Relaxed structures from a DFT study of COOH adsorbed on Si-terminated C49-TiSi2(021) (axes a < c < b)

They can include metastable forms and reference structures, such as a clean host or a free molecule. Learned potentials proposed many of the starting structures, and made any amorphous part.

A slab (CHO2Si60Ti30), relaxed in rev-vdW-DF2 with the first 50 atoms held:
94
Lattice="11.7086 0 0 -1.6479 11.592 0 0 0 25" pbc="T T F"
Si 1.822 2.099 6
Si 10.859 4.418 6
Si 8.188 6.736 6
Si 5.517 9.055 6
Si 2.845 11.373 6
Si 8.806 2.053 6.371
Si 6.135 4.371 6.371
Si 3.464 6.689 6.371
Si 0.793 9.008 6.371
Si 9.83 11.326 6.371
Ti 7.108 0.096 7.026
Ti 4.437 2.414 7.026
Ti 1.766 4.732 7.026
Ti -0.906 7.051 7.026
Ti 8.132 9.369 7.026
Ti 11.299 2.226 7.299
Ti 8.627 4.544 7.299
Ti 5.956 6.863 7.299
Ti 3.285 9.181 7.299
Ti 0.614 11.499 7.299
Si 9.6 0.269 7.954
Si 6.929 2.587 7.954
Si 4.258 4.906 7.954
Si 1.586 7.224 7.954
Si -1.085 9.543 7.954
Si 4.876 0.222 8.325
Si 2.205 2.541 8.325
Si -0.466 4.859 8.325
Si 8.571 7.177 8.325
Si 5.9 9.496 8.325
Si 0.732 0.844 9.162
Si 9.77 3.162 9.162
Si 7.098 5.481 9.162
Si 4.427 7.799 9.162
Si 1.756 10.117 9.162
Si 7.717 0.797 9.533
Si 5.045 3.115 9.533
Si 2.374 5.434 9.533
Si -0.297 7.752 9.533
Si 8.74 10.07 9.533
Ti 3.347 1.158 10.188
Ti 0.676 3.477 10.188
Ti 9.713 5.795 10.188
Ti 7.042 8.114 10.188
Ti 4.371 10.432 10.188
Ti 10.209 0.97 10.46
Ti 7.538 3.289 10.46
Ti 4.866 5.607 10.46
Ti 2.195 7.926 10.46
Ti -0.476 10.244 10.46
Si 5.843 1.335 11.137
Si 3.168 3.658 11.14
Si 9.541 8.288 11.14
Si 6.866 10.609 11.137
Si 0.511 5.985 11.159
Si 1.15 1.303 11.492
Si 10.141 3.59 11.477
Si 7.494 5.959 11.492
Si 4.837 8.277 11.507
Si 2.171 10.59 11.507
Si 8.691 1.919 12.333
Si 6.012 4.256 12.314
Si 3.364 6.585 12.331
Si 0.703 8.894 12.331
Si 9.733 11.188 12.314
Si 3.926 1.826 12.813
Si 1.25 4.146 12.843
Si 10.294 6.458 12.842
Si 7.621 8.781 12.813
Si 4.949 11.099 12.813
Ti 11.266 2.102 13.286
Ti 8.509 4.494 13.285
Ti 5.917 6.807 13.308
Ti 3.238 9.127 13.337
Ti 0.564 11.453 13.308
Ti 6.464 2.053 13.619
Ti 3.778 4.37 13.62
Ti 10.16 8.992 13.62
Ti 7.488 11.325 13.619
Ti 1.14 6.709 13.72
Si 10.901 4.467 14.22
Si 4.795 0.129 14.369
Si 2.124 2.419 14.365
Si 8.462 7.08 14.364
Si 5.819 9.402 14.369
Si 8.933 2.199 14.646
Si 6.202 4.472 14.629
Si 3.621 6.799 14.636
Si 0.879 9.178 14.636
Si 9.921 11.406 14.629
O 0.675 6.173 15.729
C -0.147 5.23 15.834
O -0.523 4.806 17.039
H -0.057 5.347 17.716

A slab (CHO2Si60Ti30), relaxed in rev-vdW-DF2 with the first 50 atoms held:
94
Lattice="11.7086 0 0 -1.6479 11.592 0 0 0 25" pbc="T T F"
Si 1.822 2.099 6
Si 10.859 4.418 6
Si 8.188 6.736 6
Si 5.517 9.055 6
Si 2.845 11.373 6
Si 8.806 2.053 6.371
Si 6.135 4.371 6.371
Si 3.464 6.689 6.371
Si 0.793 9.008 6.371
Si 9.83 11.326 6.371
Ti 7.108 0.096 7.026
Ti 4.437 2.414 7.026
Ti 1.766 4.732 7.026
Ti -0.906 7.051 7.026
Ti 8.132 9.369 7.026
Ti 11.299 2.226 7.299
Ti 8.627 4.544 7.299
Ti 5.956 6.863 7.299
Ti 3.285 9.181 7.299
Ti 0.614 11.499 7.299
Si 9.6 0.269 7.954
Si 6.929 2.587 7.954
Si 4.258 4.906 7.954
Si 1.586 7.224 7.954
Si -1.085 9.543 7.954
Si 4.876 0.222 8.325
Si 2.205 2.541 8.325
Si -0.466 4.859 8.325
Si 8.571 7.177 8.325
Si 5.9 9.496 8.325
Si 0.732 0.844 9.162
Si 9.77 3.162 9.162
Si 7.098 5.481 9.162
Si 4.427 7.799 9.162
Si 1.756 10.117 9.162
Si 7.717 0.797 9.533
Si 5.045 3.115 9.533
Si 2.374 5.434 9.533
Si -0.297 7.752 9.533
Si 8.74 10.07 9.533
Ti 3.347 1.158 10.188
Ti 0.676 3.477 10.188
Ti 9.713 5.795 10.188
Ti 7.042 8.114 10.188
Ti 4.371 10.432 10.188
Ti 10.209 0.97 10.46
Ti 7.538 3.289 10.46
Ti 4.866 5.607 10.46
Ti 2.195 7.926 10.46
Ti -0.476 10.244 10.46
Si 5.842 1.335 11.136
Si 3.171 3.654 11.136
Si 0.502 5.974 11.135
Si 9.545 8.299 11.146
Si 6.867 10.611 11.135
Si 1.146 1.317 11.509
Si 10.186 3.625 11.498
Si 7.474 5.914 11.481
Si 4.827 8.277 11.498
Si 2.166 10.594 11.509
Si 8.709 1.923 12.316
Si 6.022 4.24 12.331
Si 3.349 6.575 12.316
Si 0.693 8.897 12.325
Si 9.734 11.212 12.325
Si 3.923 1.822 12.808
Si 1.254 4.137 12.81
Si 10.304 6.46 12.846
Si 7.617 8.792 12.846
Si 4.943 11.097 12.81
Ti 11.246 2.174 13.319
Ti 8.586 4.437 13.297
Ti 5.856 6.807 13.297
Ti 3.24 9.122 13.319
Ti 0.566 11.445 13.335
Ti 6.457 2.047 13.616
Ti 3.789 4.363 13.616
Ti 1.112 6.678 13.619
Ti 7.479 11.314 13.619
Ti 10.175 9.026 13.676
Si 8.29 6.854 14.191
Si 4.79 0.127 14.368
Si 2.123 2.442 14.368
Si -0.543 4.729 14.369
Si 5.782 9.401 14.369
Si 8.883 2.141 14.633
Si 6.239 4.491 14.648
Si 3.541 6.778 14.633
Si 0.939 9.105 14.628
Si 9.906 11.486 14.627
C 9.583 8.346 15.701
O 8.729 7.359 15.817
H -1.13 9.501 16.776
O 9.943 8.766 16.904

A slab (CHO2Si60Ti30), relaxed in rev-vdW-DF2 with the first 50 atoms held:
94
Lattice="11.7086 0 0 -1.6479 11.592 0 0 0 25" pbc="T T F"
Si 1.822 2.099 6
Si 10.859 4.418 6
Si 8.188 6.736 6
Si 5.517 9.055 6
Si 2.845 11.373 6
Si 8.806 2.053 6.371
Si 6.135 4.371 6.371
Si 3.464 6.689 6.371
Si 0.793 9.008 6.371
Si 9.83 11.326 6.371
Ti 7.108 0.096 7.026
Ti 4.437 2.414 7.026
Ti 1.766 4.732 7.026
Ti -0.906 7.051 7.026
Ti 8.132 9.369 7.026
Ti 11.299 2.226 7.299
Ti 8.627 4.544 7.299
Ti 5.956 6.863 7.299
Ti 3.285 9.181 7.299
Ti 0.614 11.499 7.299
Si 9.6 0.269 7.954
Si 6.929 2.587 7.954
Si 4.258 4.906 7.954
Si 1.586 7.224 7.954
Si -1.085 9.543 7.954
Si 4.876 0.222 8.325
Si 2.205 2.541 8.325
Si -0.466 4.859 8.325
Si 8.571 7.177 8.325
Si 5.9 9.496 8.325
Si 0.732 0.844 9.162
Si 9.77 3.162 9.162
Si 7.098 5.481 9.162
Si 4.427 7.799 9.162
Si 1.756 10.117 9.162
Si 7.717 0.797 9.533
Si 5.045 3.115 9.533
Si 2.374 5.434 9.533
Si -0.297 7.752 9.533
Si 8.74 10.07 9.533
Ti 3.347 1.158 10.188
Ti 0.676 3.477 10.188
Ti 9.713 5.795 10.188
Ti 7.042 8.114 10.188
Ti 4.371 10.432 10.188
Ti 10.209 0.97 10.46
Ti 7.538 3.289 10.46
Ti 4.866 5.607 10.46
Ti 2.195 7.926 10.46
Ti -0.476 10.244 10.46
Si 5.844 1.336 11.136
Si 3.171 3.655 11.136
Si 0.498 5.976 11.14
Si 6.87 10.607 11.14
Si 9.546 8.301 11.165
Si 1.147 1.317 11.507
Si 10.187 3.624 11.493
Si 7.474 5.913 11.477
Si 4.825 8.278 11.493
Si 2.166 10.595 11.507
Si 8.711 1.918 12.313
Si 6.023 4.242 12.333
Si 3.344 6.575 12.313
Si 0.693 8.902 12.329
Si 9.739 11.213 12.33
Si 3.929 1.828 12.808
Si 1.256 4.143 12.814
Si 4.948 11.1 12.813
Si 10.291 6.46 12.856
Si 7.62 8.779 12.856
Ti 11.249 2.178 13.311
Ti 8.59 4.426 13.285
Ti 5.844 6.809 13.285
Ti 3.245 9.125 13.311
Ti 0.571 11.451 13.333
Ti 6.465 2.053 13.619
Ti 3.794 4.371 13.619
Ti 1.11 6.685 13.62
Ti 7.486 11.313 13.62
Ti 10.177 9.028 13.693
Si 8.253 6.811 14.22
Si 4.791 0.133 14.367
Si 2.13 2.443 14.367
Si -0.544 4.733 14.368
Si 5.787 9.401 14.368
Si 8.895 2.136 14.628
Si 6.261 4.515 14.646
Si 3.534 6.789 14.628
Si 0.949 9.119 14.634
Si 9.918 11.496 14.634
O 9.682 8.455 15.783
C 8.762 7.396 15.983
H 10.003 8.821 16.639
O 8.459 7.05 17.09

A slab (CHO2Si60Ti30), relaxed in rev-vdW-DF2 with the first 50 atoms held:
94
Lattice="11.7086 0 0 -1.6479 11.592 0 0 0 25" pbc="T T F"
Si 1.822 2.099 6
Si 10.859 4.418 6
Si 8.188 6.736 6
Si 5.517 9.055 6
Si 2.845 11.373 6
Si 8.806 2.053 6.371
Si 6.135 4.371 6.371
Si 3.464 6.689 6.371
Si 0.793 9.008 6.371
Si 9.83 11.326 6.371
Ti 7.108 0.096 7.026
Ti 4.437 2.414 7.026
Ti 1.766 4.732 7.026
Ti -0.906 7.051 7.026
Ti 8.132 9.369 7.026
Ti 11.299 2.226 7.299
Ti 8.627 4.544 7.299
Ti 5.956 6.863 7.299
Ti 3.285 9.181 7.299
Ti 0.614 11.499 7.299
Si 9.6 0.269 7.954
Si 6.929 2.587 7.954
Si 4.258 4.906 7.954
Si 1.586 7.224 7.954
Si -1.085 9.543 7.954
Si 4.876 0.222 8.325
Si 2.205 2.541 8.325
Si -0.466 4.859 8.325
Si 8.571 7.177 8.325
Si 5.9 9.496 8.325
Si 0.732 0.844 9.162
Si 9.77 3.162 9.162
Si 7.098 5.481 9.162
Si 4.427 7.799 9.162
Si 1.756 10.117 9.162
Si 7.717 0.797 9.533
Si 5.045 3.115 9.533
Si 2.374 5.434 9.533
Si -0.297 7.752 9.533
Si 8.74 10.07 9.533
Ti 3.347 1.158 10.188
Ti 0.676 3.477 10.188
Ti 9.713 5.795 10.188
Ti 7.042 8.114 10.188
Ti 4.371 10.432 10.188
Ti 10.209 0.97 10.46
Ti 7.538 3.289 10.46
Ti 4.866 5.607 10.46
Ti 2.195 7.926 10.46
Ti -0.476 10.244 10.46
Si 5.857 1.339 11.14
Si 3.169 3.656 11.139
Si 9.538 8.291 11.138
Si 6.867 10.624 11.146
Si 0.5 5.972 11.155
Si 1.169 1.285 11.473
Si 10.181 3.633 11.496
Si 7.476 5.975 11.475
Si 4.836 8.272 11.511
Si 2.165 10.589 11.509
Si 6.039 4.242 12.324
Si 3.365 6.575 12.324
Si 0.692 8.895 12.325
Si 9.71 11.213 12.322
Si 8.766 1.999 12.475
Si 3.951 1.818 12.797
Si 1.268 4.146 12.823
Si 10.291 6.479 12.815
Si 7.612 8.802 12.798
Si 4.919 11.065 12.769
Ti 11.396 2.138 13.264
Ti 8.529 4.623 13.265
Ti 5.91 6.803 13.325
Ti 3.221 9.114 13.327
Ti 0.564 11.446 13.325
Ti 6.48 1.995 13.631
Ti 3.808 4.365 13.612
Ti 1.124 6.693 13.636
Ti 10.153 9.022 13.615
Ti 7.409 11.343 13.667
Si 4.773 0.101 14.342
Si 2.17 2.43 14.338
Si 8.47 7.124 14.336
Si 5.784 9.349 14.329
Si -0.569 4.769 14.458
Si 6.242 4.438 14.636
Si 3.552 6.776 14.639
Si 0.865 9.11 14.64
Si 9.874 11.447 14.63
Si 9.594 2.931 14.758
O 7.982 0.832 15.303
C 8.483 1.868 15.859
O 8.167 2.139 17.117
H 7.532 1.455 17.434
